Relaxed structures from a DFT study of SiH4 adsorbed on Mo(110) precovered with 10.7 Si per nm²

They can include metastable forms and reference structures, such as a clean host or a free molecule. Learned potentials proposed many of the starting structures, and made any amorphous part.

A slab (H4Mo64Si13), relaxed in rev-vdW-DF2 with the first 32 atoms held:
81
Lattice="10.9074 0 0 -3.6358 10.2836 0 0 0 27.5" pbc="T T F"
Mo 0 0 6
Mo 2.727 0 6
Mo 5.454 0 6
Mo 8.181 0 6
Mo -0.909 2.571 6
Mo 1.818 2.571 6
Mo 4.545 2.571 6
Mo 7.272 2.571 6
Mo -1.818 5.142 6
Mo 0.909 5.142 6
Mo 3.636 5.142 6
Mo 6.363 5.142 6
Mo -2.727 7.713 6
Mo 0 7.713 6
Mo 2.727 7.713 6
Mo 5.454 7.713 6
Mo 0.909 1.285 8.226
Mo 3.636 1.285 8.226
Mo 6.363 1.285 8.226
Mo 9.089 1.285 8.226
Mo 0 3.856 8.226
Mo 2.727 3.856 8.226
Mo 5.454 3.856 8.226
Mo 8.181 3.856 8.226
Mo -0.909 6.427 8.226
Mo 1.818 6.427 8.226
Mo 4.545 6.427 8.226
Mo 7.272 6.427 8.226
Mo -1.818 8.998 8.226
Mo 0.909 8.998 8.226
Mo 3.636 8.998 8.226
Mo 6.363 8.998 8.226
Mo 2.731 0.006 10.438
Mo 8.186 0.005 10.437
Mo 4.541 2.564 10.435
Mo 9.995 2.564 10.436
Mo 0.914 5.148 10.437
Mo 6.367 5.148 10.435
Mo 2.723 7.706 10.437
Mo 8.177 7.707 10.438
Mo 1.816 2.572 10.453
Mo 7.27 2.572 10.451
Mo -1.812 5.138 10.487
Mo 3.64 5.139 10.486
Mo -0.003 7.714 10.454
Mo 5.452 7.714 10.453
Mo -3.63 10.279 10.489
Mo 1.824 10.28 10.487
Mo 3.597 1.318 12.614
Mo 9.049 1.314 12.616
Mo 0.056 3.816 12.573
Mo 5.509 3.818 12.57
Mo 1.777 6.456 12.617
Mo 7.228 6.454 12.615
Mo -1.762 8.958 12.581
Mo 3.692 8.959 12.574
Mo 0.907 1.28 12.745
Mo 6.361 1.281 12.741
Mo 2.731 3.863 12.744
Mo 8.183 3.859 12.739
Mo -0.914 6.42 12.747
Mo 4.541 6.421 12.744
Mo 0.913 9.005 12.746
Mo 6.367 9.002 12.746
Si 2.531 0.007 14.606
Si 7.969 0.004 14.609
Si 4.475 2.772 14.607
Si 9.925 2.77 14.61
Si 0.701 5.142 14.607
Si 6.149 5.141 14.608
Si 2.654 7.909 14.607
Si 8.111 7.894 14.608
Si 4.936 0.38 14.844
Si 10.377 0.375 14.845
Si 3.104 5.518 14.848
Si 8.558 5.5 14.839
H 0.065 7.682 16.248
Si -0.165 7.622 17.723
H -0.729 6.288 18.076
H -1.122 8.696 18.118
H 1.137 7.824 18.423

A slab (H4Mo64Si13), relaxed in rev-vdW-DF2 with the first 32 atoms held:
81
Lattice="10.9074 0 0 -3.6358 10.2836 0 0 0 27.5" pbc="T T F"
Mo 0 0 6
Mo 2.727 0 6
Mo 5.454 0 6
Mo 8.181 0 6
Mo -0.909 2.571 6
Mo 1.818 2.571 6
Mo 4.545 2.571 6
Mo 7.272 2.571 6
Mo -1.818 5.142 6
Mo 0.909 5.142 6
Mo 3.636 5.142 6
Mo 6.363 5.142 6
Mo -2.727 7.713 6
Mo 0 7.713 6
Mo 2.727 7.713 6
Mo 5.454 7.713 6
Mo 0.909 1.285 8.226
Mo 3.636 1.285 8.226
Mo 6.363 1.285 8.226
Mo 9.089 1.285 8.226
Mo 0 3.856 8.226
Mo 2.727 3.856 8.226
Mo 5.454 3.856 8.226
Mo 8.181 3.856 8.226
Mo -0.909 6.427 8.226
Mo 1.818 6.427 8.226
Mo 4.545 6.427 8.226
Mo 7.272 6.427 8.226
Mo -1.818 8.998 8.226
Mo 0.909 8.998 8.226
Mo 3.636 8.998 8.226
Mo 6.363 8.998 8.226
Mo 2.732 0.006 10.436
Mo 8.185 0.005 10.439
Mo 4.541 2.564 10.437
Mo 9.994 2.565 10.434
Mo 0.914 5.148 10.435
Mo 6.367 5.148 10.437
Mo 2.723 7.707 10.438
Mo 8.176 7.706 10.437
Mo 1.816 2.572 10.451
Mo 7.269 2.572 10.453
Mo -1.813 5.139 10.486
Mo 3.641 5.138 10.487
Mo -0.002 7.714 10.453
Mo 5.451 7.715 10.455
Mo -3.63 10.28 10.487
Mo 1.824 10.279 10.489
Mo 3.595 1.314 12.616
Mo 9.05 1.318 12.615
Mo 0.055 3.817 12.569
Mo 5.509 3.816 12.574
Mo 1.774 6.453 12.614
Mo 7.23 6.456 12.617
Mo -1.761 8.959 12.573
Mo 3.692 8.959 12.582
Mo 0.908 1.282 12.74
Mo 6.361 1.28 12.746
Mo 2.731 3.86 12.741
Mo 8.185 3.862 12.744
Mo -0.914 6.421 12.744
Mo 4.54 6.421 12.746
Mo 0.913 9.002 12.745
Mo 6.368 9.005 12.747
Si 2.515 0.003 14.61
Si 7.986 0.007 14.609
Si -0.979 2.773 14.608
Si 4.471 2.768 14.609
Si 0.695 5.14 14.607
Si 6.153 5.144 14.607
Si -2.796 7.909 14.606
Si 2.654 7.894 14.606
Si 4.924 0.374 14.845
Si 10.393 0.382 14.84
Si 3.104 5.502 14.844
Si 8.557 5.518 14.848
H 5.504 7.652 16.251
Si 5.469 7.894 17.726
H 4.161 8.507 18.095
H 6.581 8.816 18.095
H 5.634 6.591 18.432

A slab (H4Mo64Si13), relaxed in rev-vdW-DF2 with the first 32 atoms held:
81
Lattice="10.9074 0 0 -3.6358 10.2836 0 0 0 27.5" pbc="T T F"
Mo 0 0 6
Mo 2.727 0 6
Mo 5.454 0 6
Mo 8.181 0 6
Mo -0.909 2.571 6
Mo 1.818 2.571 6
Mo 4.545 2.571 6
Mo 7.272 2.571 6
Mo -1.818 5.142 6
Mo 0.909 5.142 6
Mo 3.636 5.142 6
Mo 6.363 5.142 6
Mo -2.727 7.713 6
Mo 0 7.713 6
Mo 2.727 7.713 6
Mo 5.454 7.713 6
Mo 0.909 1.285 8.226
Mo 3.636 1.285 8.226
Mo 6.363 1.285 8.226
Mo 9.089 1.285 8.226
Mo 0 3.856 8.226
Mo 2.727 3.856 8.226
Mo 5.454 3.856 8.226
Mo 8.181 3.856 8.226
Mo -0.909 6.427 8.226
Mo 1.818 6.427 8.226
Mo 4.545 6.427 8.226
Mo 7.272 6.427 8.226
Mo -1.818 8.998 8.226
Mo 0.909 8.998 8.226
Mo 3.636 8.998 8.226
Mo 6.363 8.998 8.226
Mo 2.731 0.006 10.437
Mo 8.185 0.006 10.435
Mo 4.54 2.564 10.437
Mo 9.995 2.565 10.438
Mo 0.913 5.147 10.438
Mo 6.368 5.147 10.436
Mo 2.723 7.706 10.434
Mo 8.177 7.706 10.437
Mo 1.815 2.573 10.454
Mo 7.27 2.572 10.453
Mo -1.812 5.137 10.489
Mo 3.642 5.138 10.487
Mo -0.002 7.714 10.453
Mo 5.452 7.714 10.451
Mo -3.631 10.279 10.487
Mo 1.822 10.28 10.486
Mo 3.594 1.315 12.617
Mo 9.046 1.311 12.614
Mo 0.056 3.817 12.582
Mo 5.511 3.818 12.573
Mo 1.779 6.46 12.614
Mo 7.231 6.456 12.616
Mo -1.763 8.958 12.574
Mo 3.69 8.959 12.569
Mo 0.904 1.279 12.746
Mo 6.358 1.279 12.744
Mo 2.732 3.863 12.747
Mo 8.185 3.86 12.745
Mo -0.911 6.422 12.745
Mo 4.543 6.423 12.74
Mo 0.913 9.004 12.744
Mo 6.366 9.002 12.741
Si 2.518 0.002 14.607
Si 4.475 2.767 14.607
Si 9.925 2.752 14.605
Si 0.715 5.149 14.607
Si 6.15 5.145 14.61
Si 2.657 7.915 14.608
Si 8.107 7.911 14.609
Si 4.331 10.282 14.607
Si 4.922 0.376 14.848
Si 10.376 0.36 14.844
Si 3.121 5.524 14.841
Si 8.559 5.516 14.845
H 1.862 2.514 16.249
Si 1.778 2.739 17.724
H 0.483 3.402 18.05
H 2.912 3.608 18.149
H 1.858 1.422 18.418

A slab (H4Mo64Si13), relaxed in rev-vdW-DF2 with the first 32 atoms held:
81
Lattice="10.9074 0 0 -3.6358 10.2836 0 0 0 27.5" pbc="T T F"
Mo 0 0 6
Mo 2.727 0 6
Mo 5.454 0 6
Mo 8.181 0 6
Mo -0.909 2.571 6
Mo 1.818 2.571 6
Mo 4.545 2.571 6
Mo 7.272 2.571 6
Mo -1.818 5.142 6
Mo 0.909 5.142 6
Mo 3.636 5.142 6
Mo 6.363 5.142 6
Mo -2.727 7.713 6
Mo 0 7.713 6
Mo 2.727 7.713 6
Mo 5.454 7.713 6
Mo 0.909 1.285 8.226
Mo 3.636 1.285 8.226
Mo 6.363 1.285 8.226
Mo 9.089 1.285 8.226
Mo 0 3.856 8.226
Mo 2.727 3.856 8.226
Mo 5.454 3.856 8.226
Mo 8.181 3.856 8.226
Mo -0.909 6.427 8.226
Mo 1.818 6.427 8.226
Mo 4.545 6.427 8.226
Mo 7.272 6.427 8.226
Mo -1.818 8.998 8.226
Mo 0.909 8.998 8.226
Mo 3.636 8.998 8.226
Mo 6.363 8.998 8.226
Mo 2.731 0.006 10.438
Mo 8.186 0.005 10.437
Mo 4.54 2.564 10.435
Mo 9.995 2.564 10.436
Mo 0.914 5.148 10.438
Mo 6.367 5.148 10.434
Mo 2.723 7.706 10.437
Mo 8.177 7.707 10.438
Mo 1.816 2.572 10.453
Mo 7.27 2.572 10.451
Mo -1.812 5.138 10.487
Mo 3.64 5.139 10.486
Mo -0.003 7.714 10.454
Mo 5.452 7.715 10.453
Mo -3.63 10.279 10.489
Mo 1.824 10.28 10.487
Mo 3.596 1.317 12.614
Mo 9.049 1.315 12.616
Mo 0.056 3.816 12.574
Mo 5.509 3.818 12.569
Mo 1.777 6.457 12.617
Mo 7.228 6.454 12.614
Mo -1.762 8.958 12.58
Mo 3.692 8.959 12.574
Mo 0.907 1.28 12.745
Mo 6.36 1.281 12.741
Mo 2.731 3.863 12.745
Mo 8.183 3.859 12.739
Mo -0.914 6.421 12.747
Mo 4.541 6.421 12.743
Mo 0.913 9.005 12.746
Mo 6.367 9.002 12.746
Si 2.53 0.004 14.607
Si 7.97 0.004 14.609
Si 4.476 2.772 14.607
Si 9.925 2.77 14.61
Si 0.701 5.142 14.609
Si 6.148 5.141 14.608
Si 2.656 7.908 14.607
Si 8.114 7.896 14.61
Si 4.936 0.38 14.844
Si 10.378 0.375 14.844
Si 3.106 5.518 14.846
Si 8.557 5.499 14.838
H 0.052 7.684 16.238
Si -0.016 7.519 17.722
H -0.874 6.343 18.043
H 1.361 7.301 18.25
H -0.599 8.752 18.324

A slab (H4Mo64Si13), relaxed in rev-vdW-DF2 with the first 32 atoms held:
81
Lattice="10.9074 0 0 -3.6358 10.2836 0 0 0 27.5" pbc="T T F"
Mo 0 0 6
Mo 2.727 0 6
Mo 5.454 0 6
Mo 8.181 0 6
Mo -0.909 2.571 6
Mo 1.818 2.571 6
Mo 4.545 2.571 6
Mo 7.272 2.571 6
Mo -1.818 5.142 6
Mo 0.909 5.142 6
Mo 3.636 5.142 6
Mo 6.363 5.142 6
Mo -2.727 7.713 6
Mo 0 7.713 6
Mo 2.727 7.713 6
Mo 5.454 7.713 6
Mo 0.909 1.285 8.226
Mo 3.636 1.285 8.226
Mo 6.363 1.285 8.226
Mo 9.089 1.285 8.226
Mo 0 3.856 8.226
Mo 2.727 3.856 8.226
Mo 5.454 3.856 8.226
Mo 8.181 3.856 8.226
Mo -0.909 6.427 8.226
Mo 1.818 6.427 8.226
Mo 4.545 6.427 8.226
Mo 7.272 6.427 8.226
Mo -1.818 8.998 8.226
Mo 0.909 8.998 8.226
Mo 3.636 8.998 8.226
Mo 6.363 8.998 8.226
Mo 2.731 0.006 10.434
Mo 8.185 0.006 10.437
Mo 4.541 2.565 10.438
Mo 9.994 2.564 10.437
Mo 0.914 5.147 10.437
Mo 6.367 5.147 10.438
Mo 2.723 7.706 10.436
Mo 8.176 7.706 10.435
Mo 1.816 2.573 10.453
Mo 7.269 2.573 10.454
Mo -1.812 5.138 10.487
Mo 3.642 5.137 10.489
Mo -0.001 7.714 10.451
Mo 5.452 7.714 10.453
Mo -3.631 10.281 10.486
Mo 1.823 10.28 10.487
Mo 3.592 1.312 12.614
Mo 9.048 1.315 12.617
Mo 0.056 3.817 12.574
Mo 5.51 3.817 12.582
Mo 1.778 6.456 12.616
Mo 7.233 6.46 12.614
Mo -1.763 8.96 12.569
Mo 3.691 8.957 12.573
Mo 0.905 1.279 12.744
Mo 6.357 1.279 12.747
Mo 2.731 3.86 12.746
Mo 8.185 3.863 12.746
Mo -0.911 6.423 12.741
Mo 4.543 6.422 12.745
Mo 0.912 9.001 12.74
Mo 6.367 9.005 12.744
Si 7.972 0 14.607
Si 4.474 2.752 14.608
Si 9.926 2.768 14.607
Si 0.698 5.145 14.609
Si 6.168 5.15 14.605
Si -2.797 7.915 14.607
Si 2.653 7.912 14.61
Si -1.123 10.282 14.608
Si 4.921 0.358 14.84
Si 10.375 0.377 14.848
Si 3.106 5.517 14.845
Si 8.572 5.523 14.844
H 7.343 2.542 16.253
Si 7.089 2.522 17.726
H 6.571 1.179 18.113
H 6.084 3.569 18.068
H 8.369 2.799 18.439
